Relaxed structures from a DFT study of the aqueous cleavage of the Si-O bond of Si(OSiH3)3-OSiH3 (a cluster model of SiO2) by acid hydrolysis with H3O⁺; 3 further explicit waters

They can include metastable forms and fragments. Learned potentials proposed many of the starting structures.

The reactants' complex (21 H, 8 O and 5 Si atoms, charge +1, singlet), relaxed in B3LYP-D4 in a continuum of water:
34
pbc="F F F"
Si 2.676 -1.236 0.822
O 1.135 -0.609 0.712
Si 0.363 0.727 0.198
O 0.285 0.695 -1.426
Si 0.034 1.784 -2.667
O 1.115 2.06 0.686
Si 2.26 3.006 1.402
O -1.154 0.696 0.784
Si -1.935 0.958 2.235
O 0.368 -2.007 -2.427
O -1.734 -2.544 -1.054
O -2.942 -0.285 -1.267
O -0.941 -2.533 1.396
H 3.605 -0.154 1.221
H 2.633 -2.302 1.844
H 3.066 -1.789 -0.495
H -1.097 2.671 -2.312
H -0.275 0.989 -3.873
H 1.266 2.58 -2.865
H 2.596 2.444 2.731
H 3.468 3.037 0.546
H 1.7 4.367 1.547
H -2.084 2.415 2.444
H -3.258 0.308 2.13
H -1.137 0.363 3.331
H -2.462 0.223 -0.583
H 1.163 -2.502 -2.173
H 0.53 -1.087 -2.137
H -1.44 -2.595 -0.074
H -0.882 -2.398 -1.608
H -3.872 -0.277 -0.991
H -2.28 -1.681 -1.15
H -0.164 -1.944 1.35
H -0.604 -3.381 1.725

The products' complex (21 H, 8 O and 5 Si atoms, charge +1, singlet), relaxed in B3LYP-D4 in a continuum of water:
34
pbc="F F F"
Si -0.332 -4.347 0.62
O 0.15 -3.015 -0.228
Si 0.437 -1.426 -0.256
O 2.01 -1.132 -0.449
Si 3.428 -0.356 -0.133
O -0.081 -0.751 1.117
Si -1.189 -0.356 2.267
O 0.024 2.495 -0.273
Si 1.056 2.937 0.949
O 0.783 1.35 -2.61
O -2.853 -0.075 -1.325
O -2.613 2.15 -0.333
O -0.377 -0.818 -1.548
H -1.311 -5.092 -0.202
H 0.849 -5.195 0.898
H -0.958 -3.919 1.895
H 4.515 -1.117 -0.789
H 3.657 -0.299 1.329
H 3.367 1.017 -0.687
H -0.822 -1.03 3.534
H -2.538 -0.792 1.835
H -1.175 1.112 2.458
H 0.234 3.688 1.923
H 2.146 3.793 0.421
H 1.653 1.75 1.606
H 1.733 1.285 -2.799
H 0.385 1.751 -3.4
H 0.373 2.117 -1.12
H -1.903 -0.425 -1.433
H -2.775 0.917 -0.845
H -2.975 2.199 0.567
H -1.631 2.315 -0.249
H -3.313 -0.678 -0.714
H 0.046 -0.052 -2.024

An intermediate (21 H, 8 O and 5 Si atoms, charge +1, singlet), relaxed in B3LYP-D4 in a continuum of water:
34
pbc="F F F"
Si -2.216 0.374 2.222
O -0.883 0.786 1.347
Si 0.089 0.335 0.124
O -1.495 -0.269 -0.878
Si -1.794 -1.858 -1.384
O 0.555 -1.23 0.009
Si 1.73 -2.338 0.346
O 0.437 1.359 -1.092
Si 0.477 1.489 -2.734
O -3.178 1.589 -1.348
O 3.796 1.107 -0.21
O 1.811 0.191 3.514
O 1.542 0.898 1.042
H -3.427 0.963 1.604
H -2.039 0.911 3.59
H -2.352 -1.102 2.271
H -0.744 -2.291 -2.326
H -3.103 -1.784 -2.069
H -1.876 -2.751 -0.213
H 1.279 -3.632 -0.209
H 3.006 -1.927 -0.286
H 1.913 -2.447 1.813
H 0.716 0.158 -3.34
H -0.806 2.038 -3.231
H 1.583 2.409 -3.083
H -3.505 1.603 -2.262
H -2.195 0.451 -1.092
H -3.97 1.503 -0.792
H 3.749 1.772 -0.917
H 3.987 0.271 -0.667
H 1.7 -0.771 3.597
H 1.116 0.572 4.075
H 1.661 0.629 2.013
H 2.434 0.989 0.565

An intermediate (21 H, 8 O and 5 Si atoms, charge +1, singlet), relaxed in B3LYP-D4 in a continuum of water:
34
pbc="F F F"
Si 1.04 0.305 -2.956
O 0.006 -0.2 -1.777
Si -0.274 -0.169 -0.175
O -1.732 0.25 0.415
Si -2.497 1.255 1.473
O 0.98 -0.36 0.858
Si 1.858 -1.431 1.755
O 0.25 1.729 -0.149
Si 1.533 2.391 0.737
O -1.209 3.199 -1.641
O 0.724 -3.604 -1.467
O -1.906 -2.907 1.888
O -0.764 -1.909 -0.204
H 1.019 -0.709 -4.034
H 2.41 0.43 -2.405
H 0.598 1.614 -3.49
H -1.603 1.565 2.613
H -2.881 2.512 0.788
H -3.709 0.557 1.955
H 2.915 -0.659 2.442
H 0.982 -2.094 2.75
H 2.465 -2.452 0.868
H 1.496 3.835 0.414
H 2.808 1.797 0.293
H 1.307 2.18 2.179
H -0.313 2.354 -0.738
H -1.691 3.877 -1.14
H -0.703 3.685 -2.312
H 0.736 -3.429 -2.422
H 1.647 -3.501 -1.182
H -2.741 -2.453 2.092
H -1.343 -2.754 2.664
H -0.191 -2.586 -0.699
H -1.217 -2.318 0.607

An intermediate (21 H, 8 O and 5 Si atoms, charge +1, singlet), relaxed in B3LYP-D4 in a continuum of water:
34
pbc="F F F"
Si -1.25 -0.802 3.075
O -0.686 -0.784 1.526
Si -0.182 0.177 0.301
O -0.856 -0.856 -0.939
Si -1.796 -2.212 -0.727
O -0.987 1.53 -0.136
Si -2.287 1.975 -1.05
O 1.375 0.061 -0.219
Si 2.53 -1.106 -0.406
O 1.488 1.62 -2.776
O 0.529 1.395 1.788
O -0.03 -0.322 -3.287
O 2.557 0.508 3.238
H -1.965 -2.085 3.261
H -0.123 -0.719 4.033
H -2.181 0.33 3.296
H -3.017 -1.897 0.049
H -1.039 -3.295 -0.059
H -2.177 -2.65 -2.091
H -3.442 1.091 -0.766
H -2.621 3.37 -0.685
H -1.954 1.905 -2.492
H 3.341 -1.204 0.832
H 3.394 -0.703 -1.537
H 1.896 -2.416 -0.684
H 1.33 1.069 2.298
H 1.636 1.483 -1.822
H 1.043 2.48 -2.848
H 0.739 2.292 1.481
H -0.399 -0.566 -2.347
H 0.588 0.517 -3.154
H -0.785 -0.055 -3.843
H 3.155 -0.085 2.755
H 2.173 -0.047 3.937
